Relaxed structures from a DFT study of RuCpEt(CO)2 adsorbed on amorphous SiO2 with 4.1 Si-CH3 per nm²

They can include metastable forms and reference structures, such as a clean host or a free molecule. Learned potentials proposed many of the starting structures, and made any amorphous part.

A slab (C15H34O56RuSi29), relaxed in r2SCAN+rVV10 with the first 34 atoms held:
135
Lattice="12.0481 0 0 -0.1842 12.0409 0 0 0 32" pbc="T T F"
H 6.495 8.504 5
H 1.397 2.37 5.221
H 5.891 4.253 5.189
H 11.44 11.547 5.236
O 0.269 11.591 5.618
O 0.771 2.226 5.933
O 8.161 3.645 6.092
H 10.633 4.226 6.212
Si 6.606 3.958 6.436
Si 6.571 8.685 6.449
Si 0.771 0.764 6.654
O 7.192 10.182 6.744
H 2.94 4.14 6.884
Si 9.444 3.98 7.027
O 5.941 2.668 7.147
O 7.549 7.546 7.092
O 5.076 8.57 7.086
O 2.237 0.405 7.21
O 6.488 5.182 7.481
O 9.145 0.083 7.704
O 11.695 0.874 7.784
O 9.067 5.368 7.81
O 3.884 10.753 7.875
O 9.703 2.679 7.951
Si 7.654 6.183 7.968
Si 7.948 10.878 8
Si 3.326 0.06 8.346
Si 10.2 1.178 8.301
Si 4.285 9.267 8.312
O 8.806 9.659 8.647
O 2.967 8.441 8.835
O 6.863 11.426 9.101
O 5.329 9.28 9.562
O 2.308 11.819 9.685
Si 2.998 4.31 8.337
O 2.995 5.903 8.486
O 4.47 1.165 8.661
Si 5.358 2.519 8.667
O 4.365 3.744 8.986
O 1.78 3.643 9.182
O 7.322 6.463 9.522
Si 2.85 7.034 9.602
O 6.516 2.634 9.815
O 10.339 1.081 9.9
Si 9.231 9.48 10.199
O 1.426 6.809 10.351
O 10.721 10.024 10.407
O 11.716 3.264 10.599
O 4.145 7.038 10.593
Si 1.285 3.344 10.697
O 9.041 7.971 10.717
Si 7.114 11.453 10.71
O 9.031 3.134 10.829
Si 10.451 2.318 10.944
Si 4.982 8.407 10.923
O 7.926 0.843 11.046
Si 7.579 2.409 11.022
Si 7.698 7.089 10.96
Si 2.033 0.326 11.13
O 8.223 10.363 11.09
O 1.991 1.963 11.221
O 0.341 11.868 11.334
O 6.426 7.97 11.515
O 1.654 4.595 11.705
Si 11.489 10.593 11.707
Si 1.171 6.161 11.824
O 5.901 11.22 11.753
O 3.976 9.264 11.856
O 8.042 5.971 12.051
O 0.405 9.364 12.123
O 2.799 11.678 12.25
O 10.757 1.74 12.411
O 7.064 2.714 12.538
O 11.721 6.205 12.461
O 1.953 7.203 12.816
O 10.438 11.144 12.828
Si 3.386 10.321 12.94
H 10.437 4.338 13.137
H 8.962 3.451 13.251
Si 1.176 8.57 13.308
Si 6.003 11.19 13.415
Si 10.328 0.593 13.477
Si 8.564 5.832 13.6
C 9.515 4.25 13.712
H 8.302 10.272 13.682
O 8.76 0.897 13.781
H 4.028 2.584 13.769
H 7.043 9.051 13.79
O 6.219 0.676 13.938
Si 7.389 1.786 13.881
O 9.686 6.997 13.944
O 2.267 9.602 13.869
Si 11.281 6.716 13.99
O 4.565 10.683 13.954
C 7.305 10.074 14.065
H 1.597 3.649 14.184
O 0.018 8.116 14.335
H 6.33 5.315 14.45
H 6.686 7.028 14.616
C 3.438 2.484 14.668
H 9.769 3.969 14.73
C 7.112 6.028 14.717
H 0.307 0.617 14.862
C 2.143 3.047 14.893
C 11.282 0.71 15.038
H 11.73 4.515 15.116
H 7.32 10.136 15.156
C 11.859 5.573 15.321
O 3.869 6.717 15.307
H 11.098 1.66 15.541
C 7.261 2.708 15.46
H 6.298 3.22 15.501
H 0.873 5.762 15.492
H 8.037 3.434 15.668
C 3.763 5.656 15.742
H 10.799 11.946 15.714
C 3.796 1.757 15.826
H 7.367 5.878 15.769
H 4.715 1.209 15.959
C 1.709 2.654 16.184
H 7.265 1.967 16.264
H 11.337 5.81 16.253
Ru 3.535 3.966 16.464
H 0.781 2.935 16.655
C 2.732 1.857 16.773
C 5.036 4.207 17.512
H 1.496 5.236 17.637
H 2.698 1.386 17.741
C 2.462 4.954 18.06
O 5.97 4.357 18.172
H 2.973 5.88 18.328
H 1.698 3.186 19.083
C 2.274 4.089 19.294
H 3.228 3.774 19.722
H 1.735 4.641 20.072

A slab (C15H34O56RuSi29), relaxed in r2SCAN+rVV10 with the first 34 atoms held:
135
Lattice="12.0481 0 0 -0.1842 12.0409 0 0 0 32" pbc="T T F"
H 6.495 8.504 5
H 1.397 2.37 5.221
H 5.891 4.253 5.189
H 11.44 11.547 5.236
O 0.269 11.591 5.618
O 0.771 2.226 5.933
O 8.161 3.645 6.092
H 10.633 4.226 6.212
Si 6.606 3.958 6.436
Si 6.571 8.685 6.449
Si 0.771 0.764 6.654
O 7.192 10.182 6.744
H 2.94 4.14 6.884
Si 9.444 3.98 7.027
O 5.941 2.668 7.147
O 7.549 7.546 7.092
O 5.076 8.57 7.086
O 2.237 0.405 7.21
O 6.488 5.182 7.481
O 9.145 0.083 7.704
O 11.695 0.874 7.784
O 9.067 5.368 7.81
O 3.884 10.753 7.875
O 9.703 2.679 7.951
Si 7.654 6.183 7.968
Si 7.948 10.878 8
Si 3.326 0.06 8.346
Si 10.2 1.178 8.301
Si 4.285 9.267 8.312
O 8.806 9.659 8.647
O 2.967 8.441 8.835
O 6.863 11.426 9.101
O 5.329 9.28 9.562
O 2.308 11.819 9.685
Si 2.995 4.305 8.335
O 2.986 5.899 8.477
O 4.468 1.165 8.659
Si 5.355 2.519 8.665
O 4.365 3.746 8.984
O 1.779 3.628 9.174
O 7.334 6.454 9.528
Si 2.85 7.03 9.593
O 6.514 2.629 9.809
O 10.334 1.087 9.901
Si 9.225 9.488 10.204
O 1.423 6.815 10.339
O 10.705 10.048 10.443
O 11.711 3.269 10.587
O 4.149 7.026 10.579
Si 1.282 3.338 10.691
O 9.047 7.976 10.715
Si 7.104 11.457 10.712
O 9.017 3.143 10.819
Si 10.439 2.333 10.934
Si 4.987 8.393 10.913
Si 7.569 2.412 11.022
Si 7.712 7.086 10.964
Si 2.027 0.319 11.131
O 7.918 0.844 11.058
O 8.205 10.359 11.092
O 1.98 1.954 11.219
O 0.341 11.858 11.359
O 6.428 7.956 11.511
O 1.66 4.594 11.685
O 5.884 11.221 11.746
Si 1.174 6.156 11.807
O 3.977 9.243 11.849
Si 11.457 10.613 11.755
O 8.075 5.992 12.073
O 0.338 9.365 12.201
O 2.799 11.661 12.246
O 10.732 1.771 12.407
O 11.726 6.205 12.446
O 7.041 2.732 12.528
O 1.959 7.203 12.796
Si 3.39 10.303 12.925
O 10.415 11.197 12.868
H 10.402 4.317 13.178
H 8.921 3.451 13.287
Si 1.167 8.549 13.325
Si 6.001 11.195 13.41
Si 10.301 0.656 13.503
Si 8.574 5.845 13.629
H 7.1 9.079 13.701
H 8.316 10.343 13.698
O 8.734 0.961 13.817
C 9.48 4.242 13.755
O 6.187 0.685 13.918
Si 7.336 1.817 13.886
O 2.277 9.579 13.865
O 4.564 10.666 13.948
Si 11.331 6.646 14.007
O 9.74 6.956 14.006
C 7.317 10.092 14.043
O 0.072 8.037 14.394
H 6.303 5.438 14.465
H 3.728 1.047 14.588
H 6.739 7.141 14.58
C 7.111 6.124 14.721
H 0.316 0.768 14.808
H 9.734 3.956 14.774
H -0.035 4.386 14.837
C 11.297 0.842 15.031
H 7.298 10.103 15.135
C -0.083 5.401 15.229
C 7.148 2.762 15.449
C 3.113 1.13 15.471
H 11.12 1.809 15.507
H 7.725 3.674 15.535
H 0.926 5.704 15.516
H 6.092 3.005 15.593
H 11.055 0.06 15.753
H 3.011 3.327 15.81
H 7.348 6.003 15.779
H 2.468 11.03 15.962
C 2.743 2.329 16.12
H 11.359 5.389 16.138
C 2.558 0.034 16.214
H 7.434 2.097 16.267
O 6.41 11.652 17.035
C 5.615 0.186 17.246
C 1.835 0.578 17.306
C 1.956 1.99 17.271
Ru 4.052 1.107 17.562
H 1.511 2.685 17.965
H 1.314 0.011 18.061
C 5.009 2.453 18.391
H 2.739 10.352 18.733
O 5.609 3.305 18.883
H 4.48 10.171 18.88
C 3.604 10.634 19.338
C 3.946 0.098 19.462
H 3.087 0.545 19.968
H 4.826 0.332 20.061
H 3.472 10.174 20.325

A slab (C15H34O56RuSi29), relaxed in r2SCAN+rVV10 with the first 34 atoms held:
135
Lattice="12.0481 0 0 -0.1842 12.0409 0 0 0 32" pbc="T T F"
H 6.495 8.504 5
H 1.397 2.37 5.221
H 5.891 4.253 5.189
H 11.44 11.547 5.236
O 0.269 11.591 5.618
O 0.771 2.226 5.933
O 8.161 3.645 6.092
H 10.633 4.226 6.212
Si 6.606 3.958 6.436
Si 6.571 8.685 6.449
Si 0.771 0.764 6.654
O 7.192 10.182 6.744
H 2.94 4.14 6.884
Si 9.444 3.98 7.027
O 5.941 2.668 7.147
O 7.549 7.546 7.092
O 5.076 8.57 7.086
O 2.237 0.405 7.21
O 6.488 5.182 7.481
O 9.145 0.083 7.704
O 11.695 0.874 7.784
O 9.067 5.368 7.81
O 3.884 10.753 7.875
O 9.703 2.679 7.951
Si 7.654 6.183 7.968
Si 7.948 10.878 8
Si 3.326 0.06 8.346
Si 10.2 1.178 8.301
Si 4.285 9.267 8.312
O 8.806 9.659 8.647
O 2.967 8.441 8.835
O 6.863 11.426 9.101
O 5.329 9.28 9.562
O 2.308 11.819 9.685
Si 2.993 4.306 8.336
O 2.987 5.9 8.485
O 4.47 1.164 8.66
Si 5.356 2.52 8.667
O 4.362 3.743 8.985
O 1.772 3.633 9.169
O 7.329 6.457 9.526
Si 2.848 7.033 9.598
O 6.51 2.632 9.82
O 10.33 1.081 9.9
Si 9.226 9.481 10.201
O 1.422 6.828 10.344
O 10.713 10.03 10.417
O 11.706 3.265 10.588
O 4.146 7.032 10.586
Si 1.276 3.344 10.687
O 9.041 7.972 10.72
Si 7.109 11.454 10.71
O 9.021 3.137 10.827
Si 10.441 2.323 10.938
Si 4.984 8.399 10.918
Si 7.572 2.411 11.029
Si 7.704 7.083 10.965
Si 2.023 0.327 11.126
O 7.917 0.843 11.06
O 8.214 10.361 11.091
O 1.978 1.96 11.209
O 0.333 11.867 11.337
O 6.425 7.96 11.515
O 1.645 4.604 11.677
Si 11.474 10.6 11.72
O 5.89 11.219 11.747
Si 1.164 6.165 11.809
O 3.976 9.253 11.855
O 8.057 5.976 12.065
O 0.382 9.369 12.148
O 2.785 11.668 12.247
O 10.742 1.748 12.406
O 11.71 6.226 12.432
O 7.065 2.721 12.548
O 1.949 7.201 12.811
O 10.424 11.159 12.839
Si 3.379 10.313 12.93
H 10.426 4.326 13.137
H 8.975 3.417 13.303
Si 1.164 8.56 13.313
Si 5.994 11.189 13.407
Si 10.324 0.612 13.487
H 2.98 3.304 13.609
Si 8.572 5.817 13.616
C 9.519 4.236 13.736
H 8.298 10.296 13.698
O 8.757 0.916 13.81
H 7.056 9.056 13.757
O 6.21 0.675 13.934
Si 7.375 1.792 13.889
O 2.266 9.591 13.87
O 4.554 10.684 13.947
Si 11.307 6.677 13.991
O 9.709 6.958 13.987
C 7.297 10.076 14.059
H 3.097 1.701 14.323
O 0.027 8.087 14.354
H 1.597 2.618 14.453
C 2.687 2.703 14.477
H 6.316 5.336 14.451
H 6.707 7.045 14.608
C 7.109 6.036 14.72
H 0.336 0.636 14.8
H 9.81 3.982 14.754
H 0.002 4.451 14.848
C 11.32 0.753 15.018
C 11.955 5.465 15.23
H 7.291 10.118 15.151
H 11.18 1.721 15.5
C 7.234 2.692 15.486
H 0.898 5.802 15.541
H 6.238 3.127 15.587
H 4.261 3.47 15.738
H 7.967 3.47 15.667
H 10.853 12.017 15.732
H 4.775 0.765 15.781
C 3.176 3.345 15.762
H 7.356 5.893 15.774
H 2.753 4.345 15.865
H 2.165 11.679 15.967
H 11.333 5.427 16.127
H 7.341 1.936 16.27
C 4.226 0.6 16.696
C 2.928 0.033 16.788
Ru 2.794 2.193 17.544
C 1.024 2.698 17.474
O 11.958 3.005 17.485
C 4.657 0.941 18.001
C 2.563 0.006 18.172
H 5.602 1.391 18.262
C 3.174 3.73 18.497
H 1.452 11.666 18.573
C 3.625 0.561 18.922
O 3.422 4.679 19.101
H 3.654 0.681 19.993

A slab (C15H34O56RuSi29), relaxed in r2SCAN+rVV10 with the first 34 atoms held:
135
Lattice="12.0481 0 0 -0.1842 12.0409 0 0 0 32" pbc="T T F"
H 6.495 8.504 5
H 1.397 2.37 5.221
H 5.891 4.253 5.189
H 11.44 11.547 5.236
O 0.269 11.591 5.618
O 0.771 2.226 5.933
O 8.161 3.645 6.092
H 10.633 4.226 6.212
Si 6.606 3.958 6.436
Si 6.571 8.685 6.449
Si 0.771 0.764 6.654
O 7.192 10.182 6.744
H 2.94 4.14 6.884
Si 9.444 3.98 7.027
O 5.941 2.668 7.147
O 7.549 7.546 7.092
O 5.076 8.57 7.086
O 2.237 0.405 7.21
O 6.488 5.182 7.481
O 9.145 0.083 7.704
O 11.695 0.874 7.784
O 9.067 5.368 7.81
O 3.884 10.753 7.875
O 9.703 2.679 7.951
Si 7.654 6.183 7.968
Si 7.948 10.878 8
Si 3.326 0.06 8.346
Si 10.2 1.178 8.301
Si 4.285 9.267 8.312
O 8.806 9.659 8.647
O 2.967 8.441 8.835
O 6.863 11.426 9.101
O 5.329 9.28 9.562
O 2.308 11.819 9.685
Si 2.999 4.302 8.333
O 3.002 5.897 8.467
O 4.47 1.163 8.658
Si 5.357 2.516 8.666
O 4.366 3.741 8.987
O 1.779 3.629 9.166
O 7.337 6.45 9.53
Si 2.856 7.026 9.583
O 6.514 2.62 9.811
O 10.33 1.084 9.901
Si 9.216 9.489 10.207
O 1.421 6.809 10.31
O 10.69 10.059 10.458
O 11.707 3.266 10.577
O 4.148 7.025 10.576
Si 1.278 3.334 10.681
O 9.044 7.977 10.718
Si 7.097 11.459 10.711
O 9.014 3.142 10.82
Si 10.435 2.333 10.931
Si 4.983 8.393 10.914
Si 7.568 2.407 11.027
Si 7.709 7.085 10.968
Si 2.022 0.315 11.131
O 7.922 0.84 11.067
O 8.188 10.352 11.096
O 1.972 1.951 11.212
O 0.334 11.856 11.361
O 6.424 7.954 11.512
O 1.651 4.593 11.672
O 5.868 11.233 11.736
Si 1.164 6.155 11.776
O 3.971 9.242 11.85
Si 11.447 10.618 11.769
O 8.078 6 12.084
O 0.314 9.362 12.218
O 2.784 11.652 12.248
O 10.729 1.774 12.405
O 11.707 6.222 12.389
O 7.041 2.727 12.533
O 1.951 7.196 12.769
Si 3.379 10.298 12.931
O 10.417 11.207 12.896
H 10.372 4.301 13.162
H 8.9 3.435 13.316
Si 1.163 8.534 13.319
Si 5.981 11.203 13.397
Si 10.309 0.674 13.519
Si 8.57 5.837 13.642
H 7.106 9.088 13.689
H 8.306 10.374 13.694
O 8.743 0.977 13.847
C 9.464 4.231 13.763
O 6.193 0.68 13.927
Si 7.333 1.819 13.897
O 2.267 9.564 13.866
O 4.559 10.658 13.945
Si 11.352 6.599 13.976
O 9.761 6.924 14.027
C 7.307 10.105 14.028
H 6.282 5.491 14.444
O 0.081 7.994 14.39
H 0.043 4.315 14.601
H 6.777 7.17 14.627
C 7.113 6.137 14.733
H 9.742 3.967 14.781
H 0.321 0.689 14.851
C 11.313 0.896 15.04
C 0.009 5.292 15.082
H 7.28 10.122 15.119
H 1.034 5.583 15.325
H 11.227 1.92 15.408
H 9.839 8.976 15.427
C 7.107 2.76 15.459
H 6.101 3.184 15.477
H 7.818 3.552 15.664
H 10.975 0.224 15.831
H 7.343 5.962 15.784
H 11.515 5.194 16.022
H 7.164 2.034 16.274
C 9.989 9.413 16.402
H 0.125 9.818 16.423
H 0.635 7.361 16.941
C 11.221 9.874 16.927
H 7.933 9.389 17.303
O 9.353 5.5 17.418
C 8.978 9.639 17.393
C 9.808 6.513 17.745
C 0.439 7.317 18.014
Ru 10.507 8.143 18.241
C 10.993 10.371 18.241
H 0.441 6.265 18.304
H 1.569 9.121 18.484
C 9.597 10.224 18.522
H 2.492 7.63 18.614
C 1.504 8.074 18.786
H 11.73 10.807 18.896
H 9.106 10.506 19.44
H 1.323 8.055 19.863
C 10.581 7.585 20.003
O 10.625 7.25 21.103

A slab (C15H34O56RuSi29), relaxed in r2SCAN+rVV10 with the first 34 atoms held:
135
Lattice="12.0481 0 0 -0.1842 12.0409 0 0 0 32" pbc="T T F"
H 6.495 8.504 5
H 1.397 2.37 5.221
H 5.891 4.253 5.189
H 11.44 11.547 5.236
O 0.269 11.591 5.618
O 0.771 2.226 5.933
O 8.161 3.645 6.092
H 10.633 4.226 6.212
Si 6.606 3.958 6.436
Si 6.571 8.685 6.449
Si 0.771 0.764 6.654
O 7.192 10.182 6.744
H 2.94 4.14 6.884
Si 9.444 3.98 7.027
O 5.941 2.668 7.147
O 7.549 7.546 7.092
O 5.076 8.57 7.086
O 2.237 0.405 7.21
O 6.488 5.182 7.481
O 9.145 0.083 7.704
O 11.695 0.874 7.784
O 9.067 5.368 7.81
O 3.884 10.753 7.875
O 9.703 2.679 7.951
Si 7.654 6.183 7.968
Si 7.948 10.878 8
Si 3.326 0.06 8.346
Si 10.2 1.178 8.301
Si 4.285 9.267 8.312
O 8.806 9.659 8.647
O 2.967 8.441 8.835
O 6.863 11.426 9.101
O 5.329 9.28 9.562
O 2.308 11.819 9.685
Si 2.995 4.305 8.338
O 2.979 5.898 8.491
O 4.468 1.166 8.658
Si 5.357 2.519 8.666
O 4.368 3.747 8.985
O 1.781 3.624 9.177
O 7.329 6.456 9.528
Si 2.848 7.033 9.604
O 6.516 2.625 9.812
O 10.339 1.084 9.9
Si 9.234 9.483 10.2
O 1.428 6.817 10.365
O 10.717 10.034 10.435
O 11.716 3.269 10.599
O 4.154 7.033 10.584
Si 1.288 3.334 10.697
O 9.049 7.97 10.713
Si 7.107 11.446 10.712
O 9.022 3.134 10.82
Si 10.447 2.326 10.939
Si 4.977 8.411 10.916
Si 7.575 2.4 11.022
Si 7.699 7.105 10.957
Si 2.033 0.314 11.136
O 7.921 0.833 11.059
O 8.219 10.357 11.087
O 1.982 1.949 11.221
O 0.347 11.848 11.359
O 6.428 7.987 11.503
O 1.678 4.588 11.691
Si 11.466 10.6 11.75
O 5.893 11.193 11.745
Si 1.188 6.147 11.834
O 3.958 9.247 11.849
O 8.016 6.005 12.082
O 0.344 9.349 12.194
O 2.801 11.662 12.253
O 10.739 1.757 12.409
O 7.057 2.718 12.532
O 11.751 6.174 12.495
O 1.972 7.2 12.819
Si 3.388 10.307 12.942
O 10.42 11.181 12.86
H 5.467 6.429 12.996
H 8.915 3.467 13.237
H 10.426 4.295 13.178
H 5.752 4.714 13.221
Si 1.17 8.55 13.334
Si 6.01 11.173 13.411
Si 10.317 0.637 13.506
Si 8.612 5.842 13.587
H 8.31 10.259 13.597
C 9.485 4.237 13.725
C 5.347 5.609 13.707
O 8.754 0.951 13.831
O 6.204 0.664 13.909
Si 7.348 1.797 13.894
H 4.288 5.467 13.896
O 9.719 6.993 13.929
H 7.062 9.052 13.916
O 2.272 9.583 13.876
O 4.578 10.643 13.95
Si 11.309 6.659 14.036
C 7.342 10.097 14.063
O 0.071 8.041 14.399
H 9.697 3.946 14.749
O 7.443 6.038 14.718
H 0.345 0.692 14.799
C 11.33 0.806 15.027
H -0.044 4.453 14.961
C 6.119 5.919 14.955
H 7.433 10.259 15.139
H 2.806 6.777 15.203
C 11.781 5.446 15.349
H 11.184 1.78 15.497
C 7.134 2.738 15.451
H 6.119 3.138 15.498
H 7.816 3.561 15.636
H 3.318 4.163 15.666
H 11.064 0.037 15.755
H 0.62 5.814 15.866
H 10.988 5.349 16.095
C 3.114 6.342 16.141
H 5.453 8.733 16.12
H 7.235 2.025 16.274
H 7.105 8.135 16.254
C 3.389 4.966 16.384
Ru 5.354 6.135 16.673
C 6.127 8.13 16.737
C 6.944 5.662 17.424
C 3.32 7.044 17.36
H 3.21 8.11 17.488
C 3.782 4.833 17.742
O 7.975 5.37 17.866
C 6.239 8.709 18.138
H 6.601 9.745 18.106
H 4.05 3.912 18.235
C 3.716 6.121 18.354
H 5.281 8.722 18.661
H 6.937 8.14 18.755
H 3.948 6.35 19.382
